Relaxed structures: Im-3m Na(110) on R-3m Pt2Te3(0001)

10 cells of Na(110) on 9 of Pt2Te3(0001), with [1-13] along [10-10]; the film is strained by +1.8% and −0.3% in the plane and −0.5% along its normal. The learned potential PET-MAD placed the film on the substrate, for up to three pairs of terminations. DFT then relaxed up to 6 Å on each side of the interface, with the rest of the substrate held and the rest of the film rigid, and the same atoms of each slab alone.

The interface (Na40Pt36Te54), relaxed in r2SCAN+rVV10:
130
Lattice="0 6.9519 0 -18.0615 -3.4759 0 0 0 40.32" pbc="T T F"
Te -14.058 -1.163 7.205
Te -10.044 -1.163 7.205
Te -16.065 2.313 7.205
Te -12.051 2.313 7.205
Te -8.038 2.313 7.205
Te -4.024 2.313 7.205
Te -0.01 2.313 7.205
Te -6.031 5.789 7.205
Te -2.017 5.789 7.205
Pt -16.065 -2.322 8.6
Pt -14.058 1.153 8.6
Pt -10.044 1.153 8.6
Pt -6.03 1.153 8.6
Pt -2.017 1.153 8.6
Pt -12.051 4.629 8.6
Pt -8.037 4.629 8.6
Pt -4.024 4.629 8.6
Pt -0.01 4.629 8.6
Te -16.066 -0.004 9.975
Te -12.052 -0.004 9.975
Te -8.038 -0.004 9.975
Te -4.025 -0.004 9.975
Te -14.059 3.472 9.975
Te -10.045 3.472 9.975
Te -6.032 3.472 9.975
Te -2.018 3.472 9.975
Te -0.011 6.948 9.975
Te -14.048 -1.159 12.673
Te -10.034 -1.159 12.673
Te -6.021 -1.159 12.673
Te -16.055 2.317 12.673
Te -12.041 2.317 12.673
Te -8.027 2.317 12.673
Te -4.014 2.317 12.673
Te 0 2.317 12.673
Te -2.007 5.793 12.673
Pt -16.055 -2.317 13.878
Pt -12.041 -2.317 13.878
Pt -14.048 1.159 13.878
Pt -10.034 1.159 13.878
Pt -6.021 1.159 13.878
Pt -2.007 1.159 13.878
Pt -8.027 4.635 13.878
Pt -4.014 4.635 13.878
Pt 0 4.635 13.878
Pt -16.055 0 15.345
Pt -12.041 0 15.345
Pt -8.027 0 15.345
Pt -4.014 0 15.345
Pt 0 0 15.345
Pt -14.048 3.476 15.345
Pt -10.034 3.476 15.345
Pt -6.021 3.476 15.345
Pt -2.007 3.476 15.345
Te -14.048 -1.159 16.55
Te -10.034 -1.159 16.55
Te -6.021 -1.159 16.55
Te -16.055 2.317 16.55
Te -12.041 2.317 16.55
Te -8.027 2.317 16.55
Te -4.014 2.317 16.55
Te 0 2.317 16.55
Te -2.007 5.793 16.55
Te -10.049 1.137 19.12
Te -6.031 1.137 19.109
Te -2 1.174 19.149
Te -12.06 4.624 19.14
Te -8.04 4.609 19.112
Te -4.017 4.63 19.121
Te -16.071 -2.298 19.192
Te -14.071 1.164 19.172
Te 0 4.655 19.182
Pt -12.049 -0.01 20.536
Pt -8.037 -0.026 20.51
Pt -4.031 -0.001 20.51
Pt -10.043 3.456 20.518
Pt -6.034 3.456 20.505
Pt -2.023 3.498 20.543
Pt -16.066 0.025 20.593
Pt -0.014 0.035 20.578
Pt -14.059 3.482 20.568
Te -10.036 -1.181 21.928
Te -12.034 2.308 21.943
Te -8.039 2.284 21.914
Te -4.029 2.31 21.904
Te -6.03 5.76 21.911
Te -2.035 5.837 21.942
Te -14.043 -1.144 21.974
Te -16.076 2.366 22.022
Te -0.03 2.382 22.023
Na -8.001 -0.134 24.138
Na -9.97 3.422 24.146
Na -11.905 0.004 24.164
Na -6.054 3.122 24.167
Na -13.778 3.566 24.193
Na -15.529 0.302 24.3
Na -4.137 6.012 24.345
Na -2.307 1.826 24.399
Na -0.685 4.701 24.447
Na -17.144 -2.775 24.454
Na -10.75 -1.766 27.27
Na -14.359 -1.248 27.285
Na -1.712 -0.157 27.337
Na -5.352 0.736 27.251
Na -8.96 1.424 27.27
Na -12.559 1.974 27.265
Na -16.156 2.524 27.343
Na -3.52 3.762 27.267
Na -7.146 4.575 27.262
Na -17.965 -0.572 27.364
Na -17.093 -2.367 30.291
Na -8.062 -0.629 30.291
Na -11.674 0.066 30.291
Na -15.287 0.762 30.291
Na -2.643 1.805 30.291
Na -6.256 2.5 30.291
Na -9.868 3.195 30.291
Na -13.48 3.89 30.291
Na -0.837 4.933 30.291
Na -4.449 5.628 30.291
Na -10.771 -1.841 33.231
Na -14.383 -1.146 33.231
Na -17.995 -0.451 33.231
Na -1.74 -0.103 33.231
Na -5.352 0.592 33.231
Na -8.965 1.287 33.231
Na -12.577 1.982 33.231
Na -16.189 2.677 33.231
Na -3.546 3.72 33.231
Na -7.159 4.415 33.231

The strained slab of Im-3m Na(110) alone (Na40), relaxed in r2SCAN+rVV10:
40
Lattice="0 6.9519 0 -18.0615 -3.4759 0 0 0 22.4" pbc="T T F"
Na -17.074 -2.362 6.83
Na -8.056 -0.615 6.833
Na -11.671 0.078 6.838
Na -15.263 0.777 6.812
Na -2.642 1.826 6.814
Na -6.247 2.51 6.823
Na -9.851 3.204 6.849
Na -0.823 4.942 6.846
Na -4.447 5.632 6.833
Na -13.456 3.895 6.856
Na -10.783 -1.839 9.723
Na -14.399 -1.137 9.715
Na -18.008 -0.453 9.712
Na -1.755 -0.093 9.711
Na -5.364 0.595 9.715
Na -8.972 1.283 9.719
Na -12.587 1.98 9.725
Na -16.2 2.676 9.718
Na -3.555 3.725 9.717
Na -7.168 4.41 9.72
Na -17.116 -2.36 12.648
Na -8.085 -0.622 12.648
Na -11.697 0.073 12.648
Na -15.31 0.768 12.648
Na -2.666 1.811 12.648
Na -6.279 2.506 12.648
Na -9.891 3.201 12.648
Na -13.503 3.896 12.648
Na -0.86 4.939 12.648
Na -4.473 5.634 12.648
Na -10.794 -1.835 15.588
Na -14.406 -1.14 15.588
Na -18.019 -0.445 15.588
Na -1.763 -0.097 15.588
Na -5.375 0.598 15.588
Na -8.988 1.293 15.588
Na -12.6 1.989 15.588
Na -16.212 2.684 15.588
Na -3.569 3.727 15.588
Na -7.182 4.422 15.588
